Relaxed structures from a DFT study of cyclo[CH(CH2CH3)CH2CH2CH2CH2] adsorbed on Al/Ni-terminated NiAl(110)

They can include metastable forms and reference structures, such as a clean host or a free molecule. Learned potentials proposed many of the starting structures, and made any amorphous part.

A slab (Al32C7H14Ni32), relaxed in rev-vdW-DF2 with the first 32 atoms held:
85
Lattice="9.9787 0 0 -3.3262 9.408 0 0 0 25" pbc="T T F"
Ni 0 0 6
Al 2.495 0 6
Ni 4.989 0 6
Al 7.484 0 6
Al -0.832 2.352 6
Ni 1.663 2.352 6
Al 4.158 2.352 6
Ni 6.652 2.352 6
Ni -1.663 4.704 6
Al 0.832 4.704 6
Ni 3.326 4.704 6
Al 5.821 4.704 6
Al -2.495 7.056 6
Ni 0 7.056 6
Al 2.495 7.056 6
Ni 4.989 7.056 6
Al 0.832 1.176 8.037
Ni 3.326 1.176 8.037
Al 5.821 1.176 8.037
Ni 8.316 1.176 8.037
Ni 0 3.528 8.037
Al 2.495 3.528 8.037
Ni 4.989 3.528 8.037
Al 7.484 3.528 8.037
Al -0.832 5.88 8.037
Ni 1.663 5.88 8.037
Al 4.158 5.88 8.037
Ni 6.653 5.88 8.037
Ni -1.663 8.232 8.037
Al 0.832 8.232 8.037
Ni 3.326 8.232 8.037
Al 5.821 8.232 8.037
Ni 0 0 10.028
Ni 4.99 0.002 10.026
Ni 1.663 2.352 10.029
Ni 6.652 2.352 10.028
Ni 3.326 4.704 10.028
Ni 8.315 4.703 10.028
Ni 0 7.056 10.028
Ni 4.99 7.057 10.027
Al 2.494 0.001 10.059
Al 7.484 0 10.059
Al -0.832 2.352 10.06
Al 4.158 2.352 10.059
Al 0.832 4.706 10.065
Al 5.821 4.704 10.059
Al -2.495 7.056 10.059
Al 2.494 7.055 10.063
Ni 3.325 1.177 11.984
Ni 8.315 1.175 11.982
Ni -0.002 3.526 11.988
Ni 4.99 3.529 11.985
Ni 1.664 5.882 11.998
Ni 6.652 5.879 11.984
Ni -1.663 8.232 11.984
Ni 3.328 8.235 11.985
Al 0.827 8.24 12.147
Al 0.831 1.172 12.159
Al 5.82 1.179 12.161
Al 2.498 3.525 12.151
Al 7.481 3.527 12.16
Al -0.837 5.881 12.151
Al 4.165 5.879 12.152
Al 5.824 8.232 12.16
H 1.667 6.027 14.443
H 0.074 3.549 14.648
H 3.242 8.095 14.736
H 2.353 3.324 14.969
H -0.682 5.777 15.092
H 0.787 8.115 15.422
C 1.46 6.072 15.542
C 0.352 3.899 15.66
C 0.097 5.413 15.787
C 2.92 8.162 15.791
C 1.874 3.705 15.891
H 3.476 5.227 15.897
C 1.543 7.53 15.982
H 2.916 9.228 16.064
C 2.433 5.101 16.226
H -0.258 3.317 16.367
H 3.686 7.66 16.402
H 2.095 2.966 16.675
H -0.247 5.669 16.805
H 1.245 7.596 17.045
H 2.41 5.277 17.317

A slab (Al32C7H14Ni32), relaxed in rev-vdW-DF2 with the first 32 atoms held:
85
Lattice="9.9787 0 0 -3.3262 9.408 0 0 0 25" pbc="T T F"
Ni 0 0 6
Al 2.495 0 6
Ni 4.989 0 6
Al 7.484 0 6
Al -0.832 2.352 6
Ni 1.663 2.352 6
Al 4.158 2.352 6
Ni 6.652 2.352 6
Ni -1.663 4.704 6
Al 0.832 4.704 6
Ni 3.326 4.704 6
Al 5.821 4.704 6
Al -2.495 7.056 6
Ni 0 7.056 6
Al 2.495 7.056 6
Ni 4.989 7.056 6
Al 0.832 1.176 8.037
Ni 3.326 1.176 8.037
Al 5.821 1.176 8.037
Ni 8.316 1.176 8.037
Ni 0 3.528 8.037
Al 2.495 3.528 8.037
Ni 4.989 3.528 8.037
Al 7.484 3.528 8.037
Al -0.832 5.88 8.037
Ni 1.663 5.88 8.037
Al 4.158 5.88 8.037
Ni 6.653 5.88 8.037
Ni -1.663 8.232 8.037
Al 0.832 8.232 8.037
Ni 3.326 8.232 8.037
Al 5.821 8.232 8.037
Ni 4.989 0.002 10.027
Ni 9.977 0 10.027
Ni 1.663 2.353 10.028
Ni 6.651 2.352 10.027
Ni 3.326 4.705 10.028
Ni 8.314 4.704 10.028
Ni 0 7.058 10.028
Ni 4.989 7.057 10.028
Al 2.494 0.001 10.059
Al 7.483 0.001 10.059
Al -0.832 2.354 10.063
Al 4.157 2.353 10.059
Al 0.83 4.703 10.065
Al 5.819 4.705 10.059
Al 2.494 7.056 10.06
Al 7.483 7.057 10.059
Ni 3.323 1.179 11.985
Ni 8.312 1.176 11.985
Ni -0.005 3.529 11.999
Ni 4.986 3.53 11.985
Ni 1.661 5.885 11.988
Ni 6.649 5.881 11.984
Ni -1.664 8.234 11.984
Ni 3.325 8.235 11.983
Al -0.838 5.886 12.149
Al 0.833 1.171 12.15
Al 5.816 1.177 12.161
Al 2.497 3.529 12.154
Al 7.474 3.531 12.151
Al 4.158 5.882 12.161
Al 0.83 8.238 12.158
Al 5.82 8.231 12.162
H -0.049 3.436 14.458
H 1.524 5.929 14.658
H 8.367 1.355 14.754
H -0.762 6.141 14.951
H 2.289 3.712 15.132
H 0.833 1.365 15.468
C 0.144 3.405 15.559
C 1.236 5.588 15.67
C 8.675 1.307 15.813
C 1.5 4.076 15.814
H 8.097 4.239 15.886
C -0.29 5.772 15.882
C 0.067 1.951 16.013
H 8.682 0.245 16.103
C -0.842 4.375 16.223
H 7.898 1.812 16.407
H 1.833 6.181 16.379
H -0.526 6.517 16.655
H 1.833 3.832 16.839
H 0.354 1.898 17.08
H -0.828 4.209 17.316

A slab (Al32C7H14Ni32), relaxed in rev-vdW-DF2 with the first 32 atoms held:
85
Lattice="9.9787 0 0 -3.3262 9.408 0 0 0 25" pbc="T T F"
Ni 0 0 6
Al 2.495 0 6
Ni 4.989 0 6
Al 7.484 0 6
Al -0.832 2.352 6
Ni 1.663 2.352 6
Al 4.158 2.352 6
Ni 6.652 2.352 6
Ni -1.663 4.704 6
Al 0.832 4.704 6
Ni 3.326 4.704 6
Al 5.821 4.704 6
Al -2.495 7.056 6
Ni 0 7.056 6
Al 2.495 7.056 6
Ni 4.989 7.056 6
Al 0.832 1.176 8.037
Ni 3.326 1.176 8.037
Al 5.821 1.176 8.037
Ni 8.316 1.176 8.037
Ni 0 3.528 8.037
Al 2.495 3.528 8.037
Ni 4.989 3.528 8.037
Al 7.484 3.528 8.037
Al -0.832 5.88 8.037
Ni 1.663 5.88 8.037
Al 4.158 5.88 8.037
Ni 6.653 5.88 8.037
Ni -1.663 8.232 8.037
Al 0.832 8.232 8.037
Ni 3.326 8.232 8.037
Al 5.821 8.232 8.037
Ni 0.002 0.002 10.028
Ni 4.989 -0.001 10.028
Ni 1.665 2.354 10.027
Ni 6.652 2.352 10.027
Ni -1.662 4.705 10.027
Ni 3.325 4.703 10.03
Ni 0 7.056 10.029
Ni 4.987 7.053 10.025
Al 2.496 0.001 10.06
Al 7.485 0.001 10.063
Al -0.832 2.351 10.062
Al 4.158 2.352 10.06
Al 0.832 4.705 10.059
Al 5.82 4.703 10.058
Al -2.494 7.056 10.059
Al 2.494 7.056 10.06
Ni 3.327 1.177 11.985
Ni 8.32 1.176 11.996
Ni 0 3.531 11.982
Ni 4.989 3.528 11.984
Ni 1.662 5.88 11.985
Ni 6.651 5.88 11.982
Ni -1.664 8.235 11.984
Ni 3.323 8.23 11.986
Al 7.482 3.532 12.149
Al 5.822 8.226 12.136
Al 0.838 1.181 12.155
Al 5.817 1.177 12.155
Al 2.494 3.528 12.165
Al -0.833 5.882 12.164
Al 4.157 5.878 12.161
Al 0.829 8.232 12.164
H 8.344 0.969 14.52
H 3.587 8.486 14.796
H 8.075 3.493 14.954
H 5.549 7.136 15.024
H -2.829 8.876 15.029
H 6.172 1.793 15.327
C 8.059 0.783 15.584
C 4.187 8.756 15.685
C 7.622 3.28 15.939
C 5.42 7.834 15.87
C 7.058 1.861 15.988
C 6.636 8.781 16.004
H 6.842 4.035 16.116
H 0.06 1.572 16.185
C 9.362 0.729 16.393
H 3.511 8.68 16.554
H 8.413 3.426 16.69
H -2.592 8.414 16.719
H 5.308 7.209 16.768
H 6.688 1.642 17.007
H 9.125 0.752 17.474

A slab (Al32C7H14Ni32), relaxed in rev-vdW-DF2 with the first 32 atoms held:
85
Lattice="9.9787 0 0 -3.3262 9.408 0 0 0 25" pbc="T T F"
Ni 0 0 6
Al 2.495 0 6
Ni 4.989 0 6
Al 7.484 0 6
Al -0.832 2.352 6
Ni 1.663 2.352 6
Al 4.158 2.352 6
Ni 6.652 2.352 6
Ni -1.663 4.704 6
Al 0.832 4.704 6
Ni 3.326 4.704 6
Al 5.821 4.704 6
Al -2.495 7.056 6
Ni 0 7.056 6
Al 2.495 7.056 6
Ni 4.989 7.056 6
Al 0.832 1.176 8.037
Ni 3.326 1.176 8.037
Al 5.821 1.176 8.037
Ni 8.316 1.176 8.037
Ni 0 3.528 8.037
Al 2.495 3.528 8.037
Ni 4.989 3.528 8.037
Al 7.484 3.528 8.037
Al -0.832 5.88 8.037
Ni 1.663 5.88 8.037
Al 4.158 5.88 8.037
Ni 6.653 5.88 8.037
Ni -1.663 8.232 8.037
Al 0.832 8.232 8.037
Ni 3.326 8.232 8.037
Al 5.821 8.232 8.037
Ni 0.001 0.001 10.027
Ni 4.991 0.001 10.029
Ni 1.664 2.351 10.03
Ni 6.652 2.351 10.028
Ni 3.325 4.701 10.025
Ni 8.315 4.702 10.027
Ni 0.001 7.057 10.027
Ni 4.991 7.057 10.03
Al 2.495 0 10.061
Al 7.485 0.001 10.059
Al -0.831 2.351 10.059
Al 4.158 2.351 10.06
Al 0.832 4.702 10.058
Al 5.823 4.705 10.063
Al -2.495 7.055 10.063
Al 2.495 7.057 10.057
Ni 3.327 1.176 11.985
Ni 8.316 1.177 11.985
Ni -0.001 3.526 11.982
Ni 4.989 3.526 11.983
Ni 1.663 5.88 11.979
Ni 6.652 5.882 11.998
Ni -1.66 8.232 11.988
Ni 3.328 8.232 11.982
Al -0.826 5.878 12.141
Al 4.152 5.877 12.143
Al 0.832 1.176 12.164
Al 5.822 1.176 12.165
Al 2.495 3.528 12.165
Al 7.484 3.524 12.156
Al 0.836 8.233 12.16
Al 5.821 8.239 12.156
H 6.556 5.9 14.487
H -1.547 7.774 14.821
H -0.245 5.821 14.91
H 3.986 6.239 14.898
H 8.072 4.106 15.067
H 5.26 4.076 15.469
C 6.65 5.714 15.585
C 7.938 4.906 15.817
C -0.884 5.936 15.804
C -1.559 7.33 15.834
C 4.114 5.855 15.926
H 6.283 7.871 15.928
C 5.38 5.008 16.051
H 3.212 5.274 16.17
C 6.965 7.064 16.242
H -1.045 8.04 16.498
H 4.144 6.731 16.591
H -0.217 5.791 16.667
H 7.877 4.405 16.798
H 5.512 4.696 17.104
H 6.877 6.967 17.341

A slab (Al32C7H14Ni32), relaxed in rev-vdW-DF2 with the first 32 atoms held:
85
Lattice="9.9787 0 0 -3.3262 9.408 0 0 0 25" pbc="T T F"
Ni 0 0 6
Al 2.495 0 6
Ni 4.989 0 6
Al 7.484 0 6
Al -0.832 2.352 6
Ni 1.663 2.352 6
Al 4.158 2.352 6
Ni 6.652 2.352 6
Ni -1.663 4.704 6
Al 0.832 4.704 6
Ni 3.326 4.704 6
Al 5.821 4.704 6
Al -2.495 7.056 6
Ni 0 7.056 6
Al 2.495 7.056 6
Ni 4.989 7.056 6
Al 0.832 1.176 8.037
Ni 3.326 1.176 8.037
Al 5.821 1.176 8.037
Ni 8.316 1.176 8.037
Ni 0 3.528 8.037
Al 2.495 3.528 8.037
Ni 4.989 3.528 8.037
Al 7.484 3.528 8.037
Al -0.832 5.88 8.037
Ni 1.663 5.88 8.037
Al 4.158 5.88 8.037
Ni 6.653 5.88 8.037
Ni -1.663 8.232 8.037
Al 0.832 8.232 8.037
Ni 3.326 8.232 8.037
Al 5.821 8.232 8.037
Ni 0 0 10.03
Ni 1.663 2.352 10.028
Ni 6.652 2.35 10.026
Ni -1.661 4.706 10.027
Ni 3.325 4.703 10.028
Ni 0 7.056 10.029
Ni 4.99 7.057 10.027
Ni 1.662 9.406 10.027
Al 2.494 -0.001 10.06
Al 7.484 -0.001 10.059
Al -0.831 2.351 10.059
Al 4.158 2.353 10.062
Al 0.833 4.704 10.059
Al 5.82 4.704 10.062
Al -2.495 7.057 10.06
Al 2.495 7.056 10.059
Ni 3.325 1.174 11.983
Ni 8.314 1.175 11.986
Ni 0.002 3.529 11.983
Ni 4.992 3.527 11.992
Ni 1.664 5.879 11.985
Ni 6.654 5.882 11.987
Ni -1.664 8.232 11.985
Ni 3.327 8.231 11.984
Al 7.492 3.527 12.139
Al 4.154 5.884 12.15
Al 0.831 1.177 12.165
Al 5.82 1.169 12.151
Al 2.493 3.526 12.161
Al -0.828 5.882 12.161
Al 0.832 8.231 12.163
Al 5.82 8.234 12.162
H 5.165 3.496 14.534
H 6.457 5.665 14.726
H 7.873 3.76 14.91
H 7.644 1.435 15.036
H 5.271 1.15 15.142
H 4.097 5.941 15.549
C 5.177 3.297 15.628
C 6.247 5.645 15.815
H 5.011 7.445 15.773
C 5.652 1.862 15.894
C 7.203 1.936 15.915
C 7.551 3.441 15.922
H 4.158 3.488 15.997
C 4.944 6.392 16.09
C 6.25 4.187 16.272
H 7.089 6.178 16.292
H 8.382 3.692 16.599
H 7.609 1.424 16.8
H 5.272 1.516 16.868
H 4.694 6.381 17.163
H 6.108 4.156 17.372
